Relaxed point defects in K2CdOsO6 (Fm-3m)

Each is one defect in a periodic cell, named by the atoms that it adds and removes. Nearby atoms may have rearranged, and its site needn't be the most stable one. Unless it was free, the lattice is the bulk crystal's, which may come from another functional.

One O vacancy (Cd6K12O35Os6, net moment 1.9 μB), relaxed in r2SCAN:
59
Lattice="8.2214 4.1107 -4.1107 4.1107 -8.2214 -4.1107 -16.4429 20.5536 4.1107" pbc="T T T"
O 8.316 -0.005 -6.369
K 6.188 1.979 -6.223
O 8.312 -4.13 -5.965
O 4.448 -6.455 -4.104
Cd 4.187 -4.139 -4.107
O 4.212 -1.84 -4.083
O 2.334 0.009 -4.146
Os 4.175 0.002 -4.094
O 4.201 1.855 -4.091
Os 0.045 4.103 -4.103
O 1.889 4.104 -4.104
Cd 4.05 4.103 -4.103
O 6.34 4.101 -4.101
Os 8.069 4.104 -4.104
O 0.044 5.952 -4.105
O 4.207 6.356 -4.114
Cd 0.065 8.209 -4.129
O 2.326 8.191 -4.06
O 0.095 10.48 -4.106
O -1.785 12.281 -4.081
O 6.036 0.037 -4.032
O 0.048 4.101 -2.252
O -4.009 8.194 -2.27
O -3.765 16.438 -2.334
O 0.096 12.335 -2.246
K 2.149 -2.132 -2.127
K -2.04 2.115 -2.115
K 2.131 2.11 -2.11
K -2 10.247 -2.063
K -6.094 10.266 -2.059
K -1.983 6.169 -2.045
K 2.111 6.174 -2.026
K -6.159 14.313 -1.98
K -1.984 14.319 -1.986
K -6.145 18.555 -1.979
O -4.138 4.1 -1.87
O 0.338 -0.007 -1.767
O 0.106 8.218 -1.828
O -4.066 12.327 -1.841
O -2.188 4.079 -0.056
Os -4.051 4.095 -0.002
O -4.032 5.947 -0.002
Os -8.162 8.224 0.015
Cd -4.035 8.218 0.029
O -6.299 8.278 0.032
O -8.248 10.092 0.011
O -4.063 10.474 0.009
Cd -8.089 12.326 0.006
O -5.912 12.321 0.011
O -8.246 14.554 -0.002
Os -8.157 16.426 -0.002
O -6.296 16.364 -0.037
O -9.998 16.478 -0.009
O -8.116 18.271 0.003
Cd -8.156 20.572 0.012
O -7.876 22.887 0.004
O -12.357 20.555 1.888
K -10.183 14.459 2.132
O -12.254 16.445 2.274
